Relaxed structures from a DFT study of the etch step (*N)SiF3 + MeOH(g) → *NH + SiF3(OCH3)(g) (MeOH breaking the last Si-N back bond; once the site has reacted with 2 HF; the site also has a dative bond) on β-Si3N4(0001) with 6.0 NH2 and 6.0 NH per nm²

They can include metastable forms, forms that only their symmetry keeps from distorting, and reference structures, such as a clean host or a free molecule. Many lattices were held, and may come from another functional. Learned potentials proposed many of the starting structures, and made any amorphous part.

A slab (1 C, 3 F, 49 H, 68 N, 1 O and 45 Si atoms), relaxed in r2SCAN+rVV10 with the first 60 atoms held:
167
Lattice="13.1581 0 0 -6.5791 11.3953 0 0 0 25" pbc="T T F"
H 10.91 0.98 6
H 6.86 1.36 6
H 1.97 1.46 6
H 4.33 4.77 6
H 0.28 5.16 6
H 8.55 5.26 6
H -2.25 8.57 6
H 6.86 8.96 6
H 1.97 9.06 6
H 4.55 1.87 6.36
H -0.66 2.73 6.36
H 9.27 3 6.36
H -2.03 5.66 6.36
H 5.92 6.52 6.36
H 2.69 6.8 6.36
H 4.55 9.46 6.36
H -0.66 10.32 6.36
H -3.89 10.6 6.36
N 8.77 0 7.2
Si 10.49 0.21 7.2
Si 7.73 1.38 7.2
Si 1.52 2.21 7.2
N -0.2 2.39 7.2
N 4.61 2.43 7.2
N 8.75 2.78 7.2
N 2.19 3.8 7.2
Si 3.91 4.01 7.2
Si 1.15 5.18 7.2
Si 8.1 6.01 7.2
N -1.97 6.22 7.2
N 6.38 6.19 7.2
N 2.17 6.58 7.2
N 8.768 7.6 7.2
Si -2.67 7.81 7.2
Si 7.73 8.98 7.2
Si 1.52 9.8 7.2
N -0.2 9.99 7.2
N 4.61 10.02 7.2
N -4.41 10.38 7.2
N 4.39 0 8.65
N 10.98 1.02 8.65
N 1.97 1.37 8.65
N 6.78 1.41 8.65
Si 5.06 1.59 8.65
Si -1.15 2.42 8.65
Si 9.25 3.59 8.65
N -2.19 3.8 8.65
N 4.41 4.82 8.65
N 0.2 5.2 8.65
N 8.55 5.17 8.65
Si -1.52 5.39 8.65
Si 5.43 6.22 8.65
Si 2.67 7.38 8.65
N 4.39 7.6 8.65
N -2.17 8.62 8.65
N 1.97 8.97 8.65
N 6.78 9 8.65
Si 5.06 9.19 8.65
Si -1.15 10.02 8.65
Si -3.91 11.18 8.65
N 8.772 0.01 10.129
Si 10.494 0.203 10.109
Si 7.734 1.396 10.104
Si 1.504 2.207 10.101
N -0.218 2.4 10.099
N 4.63 2.413 10.099
N 8.757 2.796 10.095
Si 3.927 3.996 10.124
Si 1.167 5.186 10.091
Si 8.084 6.002 10.102
N -1.953 6.214 10.097
N 6.356 6.176 10.097
N 2.183 6.591 10.096
N -4.383 7.59 10.128
Si -2.663 7.797 10.102
Si 7.74 8.978 10.098
Si 1.511 9.816 10.098
N -0.212 9.989 10.093
N 4.622 10.013 10.097
N -4.388 10.369 10.092
N 2.201 3.798 10.174
N 1.988 1.329 11.478
N 0.224 5.206 11.539
N 8.548 5.177 11.549
Si 2.669 7.424 11.547
N 1.965 8.993 11.549
N 10.989 1.005 11.563
N 6.791 1.429 11.562
Si 5.067 1.57 11.558
Si -1.162 2.414 11.56
Si 9.249 3.602 11.552
N -2.196 3.804 11.639
N 4.401 4.79 11.6
Si -1.502 5.382 11.554
Si 5.414 6.201 11.563
N 4.388 7.596 11.646
N -2.154 8.593 11.556
N 6.807 9.017 11.553
Si 5.085 9.184 11.557
Si -1.141 9.992 11.56
Si -3.894 11.171 11.55
N -2.177 11.369 11.658
H 2.234 1.957 12.242
N 4.482 2.411 12.922
N 8.757 2.729 12.939
N 6.463 6.258 12.9
N 2.135 6.58 12.937
N -0.138 10.003 12.941
N 4.586 10.055 12.934
Si 10.487 0.222 13.034
Si 7.723 1.367 13.023
N -0.223 2.538 12.98
Si 1.173 5.173 12.964
Si 8.143 6.017 13.004
N -1.98 6.243 12.951
Si -2.645 7.819 13.025
Si 7.733 8.937 13.016
Si 1.558 9.811 13.026
N -4.411 10.342 12.974
Si 3.965 4.028 13.116
N 8.777 0.012 13.179
H 0.466 1.823 13.168
N -4.348 7.599 13.169
N 2.269 3.968 13.522
H 9.506 2.708 13.629
H -2.437 5.627 13.626
H 2.907 6.509 13.602
H 6.095 6.883 13.617
H -3.622 10.23 13.619
H -0.486 10.68 13.622
H 4.148 1.792 13.655
H 4.226 9.424 13.65
H -0.843 2.561 13.784
H -5.378 11.325 14.157
N 6.715 1.307 14.421
N 4.642 4.889 14.437
H 5.637 5.052 14.445
N 8.691 5.184 14.417
N -2.227 8.741 14.422
N 6.728 8.831 14.414
N 2.135 9.001 14.433
N 10.952 1.062 14.476
H -0.624 4.636 14.469
N 0.284 5.082 14.501
H 6.054 2.057 14.579
H 8.362 4.238 14.557
H 1.865 8.047 14.613
H -1.252 8.952 14.581
H 6.159 9.64 14.629
H 11.912 0.924 14.792
O 0.768 0.417 14.896
H 0.177 5.964 14.991
H 10.321 0.888 15.249
Si 1.742 3.818 15.18
H 7.226 8.531 15.242
H 7.182 1.048 15.28
H 8.629 5.723 15.272
H -2.695 8.466 15.275
H 2.173 9.549 15.281
H 4.284 4.685 15.36
F 2.912 2.757 15.637
F 0.539 2.978 15.832
H 2.568 0.238 15.94
C 1.488 0.11 16.079
F 2.202 5 16.183
H -5.287 10.475 16.413
H 1.166 0.803 16.855

A slab (1 C, 3 F, 49 H, 68 N, 1 O and 45 Si atoms), relaxed in r2SCAN+rVV10 with the first 60 atoms held:
167
Lattice="13.1581 0 0 -6.5791 11.3953 0 0 0 25" pbc="T T F"
H 10.91 0.98 6
H 6.86 1.36 6
H 1.97 1.46 6
H 4.33 4.77 6
H 0.28 5.16 6
H 8.55 5.26 6
H -2.25 8.57 6
H 6.86 8.96 6
H 1.97 9.06 6
H 4.55 1.87 6.36
H -0.66 2.73 6.36
H 9.27 3 6.36
H -2.03 5.66 6.36
H 5.92 6.52 6.36
H 2.69 6.8 6.36
H 4.55 9.46 6.36
H -0.66 10.32 6.36
H -3.89 10.6 6.36
N 8.77 0 7.2
Si 10.49 0.21 7.2
Si 7.73 1.38 7.2
Si 1.52 2.21 7.2
N -0.2 2.39 7.2
N 4.61 2.43 7.2
N 8.75 2.78 7.2
N 2.19 3.8 7.2
Si 3.91 4.01 7.2
Si 1.15 5.18 7.2
Si 8.1 6.01 7.2
N -1.97 6.22 7.2
N 6.38 6.19 7.2
N 2.17 6.58 7.2
N 8.768 7.6 7.2
Si -2.67 7.81 7.2
Si 7.73 8.98 7.2
Si 1.52 9.8 7.2
N -0.2 9.99 7.2
N 4.61 10.02 7.2
N -4.41 10.38 7.2
N 4.39 0 8.65
N 10.98 1.02 8.65
N 1.97 1.37 8.65
N 6.78 1.41 8.65
Si 5.06 1.59 8.65
Si -1.15 2.42 8.65
Si 9.25 3.59 8.65
N -2.19 3.8 8.65
N 4.41 4.82 8.65
N 0.2 5.2 8.65
N 8.55 5.17 8.65
Si -1.52 5.39 8.65
Si 5.43 6.22 8.65
Si 2.67 7.38 8.65
N 4.39 7.6 8.65
N -2.17 8.62 8.65
N 1.97 8.97 8.65
N 6.78 9 8.65
Si 5.06 9.19 8.65
Si -1.15 10.02 8.65
Si -3.91 11.18 8.65
N 8.767 0.014 10.122
Si 10.486 0.201 10.099
Si 7.734 1.404 10.104
Si 1.512 2.213 10.093
N -0.216 2.394 10.089
N 4.632 2.417 10.092
N 8.758 2.805 10.1
Si 3.937 4.003 10.139
Si 1.168 5.182 10.1
Si 8.08 6.005 10.102
N -1.935 6.212 10.107
N 6.352 6.182 10.1
N 2.173 6.597 10.099
N -4.383 7.59 10.131
Si -2.659 7.793 10.106
Si 7.738 8.978 10.103
Si 1.512 9.82 10.095
N -0.209 9.983 10.089
N 4.62 10.014 10.097
N -4.39 10.365 10.089
N 2.21 3.801 10.178
N 2.019 1.334 11.454
Si 5.063 1.557 11.537
Si -1.175 2.413 11.533
Si -3.884 11.167 11.542
N 10.966 1.012 11.551
N 6.789 1.434 11.559
Si 9.248 3.616 11.558
N 4.418 4.784 11.631
N 0.247 5.156 11.566
N 8.548 5.192 11.556
Si -1.477 5.382 11.571
Si 5.408 6.21 11.568
Si 2.651 7.433 11.55
N -2.149 8.587 11.557
N 1.97 9.014 11.55
N 6.807 9.037 11.566
Si 5.083 9.191 11.56
Si -1.14 9.984 11.552
N -2.169 11.356 11.629
N -2.19 3.806 11.66
N 4.376 7.604 11.654
H 2.418 1.961 12.153
H 0.505 1.641 12.852
N -0.154 2.414 12.899
N 4.391 2.366 12.865
N 8.746 2.741 12.936
N 6.469 6.318 12.896
N 2.075 6.613 12.929
N -0.146 10.002 12.941
N 4.572 10.068 12.94
Si 10.459 0.232 13.015
Si 7.706 1.385 13.026
Si 1.22 5.138 13
Si 8.15 6.054 13.004
N -1.969 6.252 12.959
Si -2.636 7.83 13.035
Si 7.748 8.993 13.032
Si 1.546 9.814 13.031
N -4.41 10.385 12.974
N 8.756 0.023 13.186
Si 4.021 4.008 13.182
N -4.343 7.635 13.182
H -2.399 5.633 13.648
H 6.132 6.992 13.586
H 4.155 9.435 13.626
H -0.521 10.653 13.63
H 4.323 1.764 13.679
H -0.699 2.357 13.749
H 9.461 2.774 13.658
N 2.367 4.064 13.706
H 2.77 6.638 13.672
H -3.659 10.336 13.664
H 5.826 5.075 14.245
N 6.683 1.385 14.416
N 8.676 5.206 14.418
N -2.196 8.728 14.442
N 6.74 8.887 14.431
N 2.131 9.025 14.446
N 10.923 1.077 14.47
H 1.542 2.173 14.461
H -0.503 4.337 14.456
N 5.009 4.529 14.472
N 0.257 5.008 14.514
H 6.164 2.239 14.611
H 8.282 4.286 14.567
H -1.212 8.899 14.6
H 6.047 9.608 14.574
H 1.846 8.091 14.702
H 11.846 0.896 14.847
H -0.122 5.869 14.899
H 10.248 0.961 15.216
H 7.11 1.041 15.266
O 1.092 2.412 15.29
H 8.613 5.755 15.266
H -2.65 8.413 15.29
H 7.214 8.648 15.292
H 2.22 9.614 15.263
H 4.588 4.786 15.352
Si 1.819 4.311 15.48
F 2.36 5.864 15.679
H 0.952 0.472 15.994
F 3.12 3.585 16.172
C 1.335 1.44 16.328
H 2.4 1.379 16.552
F 0.914 4.282 16.853
H 0.797 1.791 17.205

A slab (1 C, 3 F, 49 H, 68 N, 1 O and 45 Si atoms), relaxed in r2SCAN+rVV10 with the first 60 atoms held:
167
Lattice="13.1581 0 0 -6.5791 11.3953 0 0 0 25" pbc="T T F"
H 10.91 0.98 6
H 6.86 1.36 6
H 1.97 1.46 6
H 4.33 4.77 6
H 0.28 5.16 6
H 8.55 5.26 6
H -2.25 8.57 6
H 6.86 8.96 6
H 1.97 9.06 6
H 4.55 1.87 6.36
H -0.66 2.73 6.36
H 9.27 3 6.36
H -2.03 5.66 6.36
H 5.92 6.52 6.36
H 2.69 6.8 6.36
H 4.55 9.46 6.36
H -0.66 10.32 6.36
H -3.89 10.6 6.36
N 8.77 0 7.2
Si 10.49 0.21 7.2
Si 7.73 1.38 7.2
Si 1.52 2.21 7.2
N -0.2 2.39 7.2
N 4.61 2.43 7.2
N 8.75 2.78 7.2
N 2.19 3.8 7.2
Si 3.91 4.01 7.2
Si 1.15 5.18 7.2
Si 8.1 6.01 7.2
N -1.97 6.22 7.2
N 6.38 6.19 7.2
N 2.17 6.58 7.2
N 8.768 7.6 7.2
Si -2.67 7.81 7.2
Si 7.73 8.98 7.2
Si 1.52 9.8 7.2
N -0.2 9.99 7.2
N 4.61 10.02 7.2
N -4.41 10.38 7.2
N 4.39 0 8.65
N 10.98 1.02 8.65
N 1.97 1.37 8.65
N 6.78 1.41 8.65
Si 5.06 1.59 8.65
Si -1.15 2.42 8.65
Si 9.25 3.59 8.65
N -2.19 3.8 8.65
N 4.41 4.82 8.65
N 0.2 5.2 8.65
N 8.55 5.17 8.65
Si -1.52 5.39 8.65
Si 5.43 6.22 8.65
Si 2.67 7.38 8.65
N 4.39 7.6 8.65
N -2.17 8.62 8.65
N 1.97 8.97 8.65
N 6.78 9 8.65
Si 5.06 9.19 8.65
Si -1.15 10.02 8.65
Si -3.91 11.18 8.65
N 8.763 0.013 10.117
Si 10.48 0.199 10.096
Si 7.732 1.403 10.103
Si 1.517 2.214 10.092
N -0.215 2.394 10.094
N 4.629 2.419 10.091
N 8.765 2.801 10.102
Si 3.932 4.003 10.131
Si 1.167 5.18 10.101
Si 8.083 6.005 10.101
N -1.934 6.21 10.11
N 6.357 6.181 10.095
N 2.167 6.598 10.1
N -4.382 7.591 10.13
Si -2.66 7.794 10.106
Si 7.739 8.981 10.103
Si 1.507 9.819 10.094
N -0.214 9.988 10.092
N 4.619 10.015 10.097
N -4.389 10.371 10.091
N 2.207 3.8 10.164
N 2.011 1.34 11.46
Si 5.058 1.576 11.548
Si -1.174 2.399 11.531
N 8.57 5.191 11.549
Si 2.656 7.434 11.549
N 1.968 9.012 11.545
Si -3.889 11.172 11.548
N 10.951 1.009 11.554
N 6.784 1.436 11.554
Si 9.255 3.61 11.56
N 4.402 4.797 11.606
N 0.246 5.142 11.572
Si -1.476 5.385 11.575
Si 5.41 6.207 11.561
N 4.379 7.603 11.647
N -2.158 8.596 11.555
N 6.806 9.036 11.563
Si 5.085 9.186 11.558
Si -1.149 9.993 11.554
N -2.174 11.373 11.648
N -2.175 3.797 11.687
H 2.287 1.968 12.215
H 0.359 1.365 12.79
N 4.453 2.416 12.895
N 8.739 2.732 12.935
N 6.483 6.291 12.871
N 2.078 6.639 12.939
N -0.159 9.985 12.943
N 4.576 10.062 12.943
Si 10.43 0.206 13.008
Si 7.696 1.373 13.019
N -0.199 2.21 12.955
Si 1.22 5.172 13.006
Si 8.154 6.047 12.998
N -1.966 6.264 12.957
Si -2.64 7.841 13.035
Si 7.739 8.978 13.033
Si 1.531 9.797 13.029
N -4.424 10.375 12.964
N 8.735 0.009 13.16
Si 3.981 4.05 13.156
N -4.343 7.628 13.183
H 4.192 1.788 13.648
N 2.329 4.048 13.642
H 6.082 6.832 13.635
H 4.16 9.424 13.626
H -0.524 10.635 13.638
H -0.921 1.982 13.654
H 9.421 2.819 13.681
H -2.384 5.648 13.655
H 2.793 6.627 13.666
H -3.69 10.353 13.672
H 0.661 2.511 14.237
N 6.697 1.334 14.421
H -0.566 4.385 14.428
N 4.828 4.804 14.429
H 5.828 4.905 14.393
N 8.675 5.197 14.416
N -2.216 8.742 14.445
N 6.746 8.88 14.437
N 2.132 9.034 14.45
N 10.905 1.012 14.488
N 0.232 5.011 14.505
H 6.076 2.112 14.606
H 8.272 4.284 14.578
H -1.236 8.9 14.634
H 6.037 9.582 14.588
H 1.883 8.093 14.717
H -0.105 5.872 14.925
H 11.696 0.634 14.993
H 10.151 1.159 15.147
H 2.514 1.222 15.167
O 0.899 2.548 15.231
H 0.9 0.487 15.312
H 7.129 1.001 15.272
H 8.639 5.753 15.262
H -2.712 8.467 15.282
H 7.211 8.623 15.296
H 2.228 9.633 15.258
H 4.466 4.694 15.363
Si 1.77 4.232 15.465
C 1.528 1.324 15.628
F 2.366 5.775 15.641
F 3.072 3.448 16.1
H 1.633 1.345 16.711
F 0.941 4.306 16.884
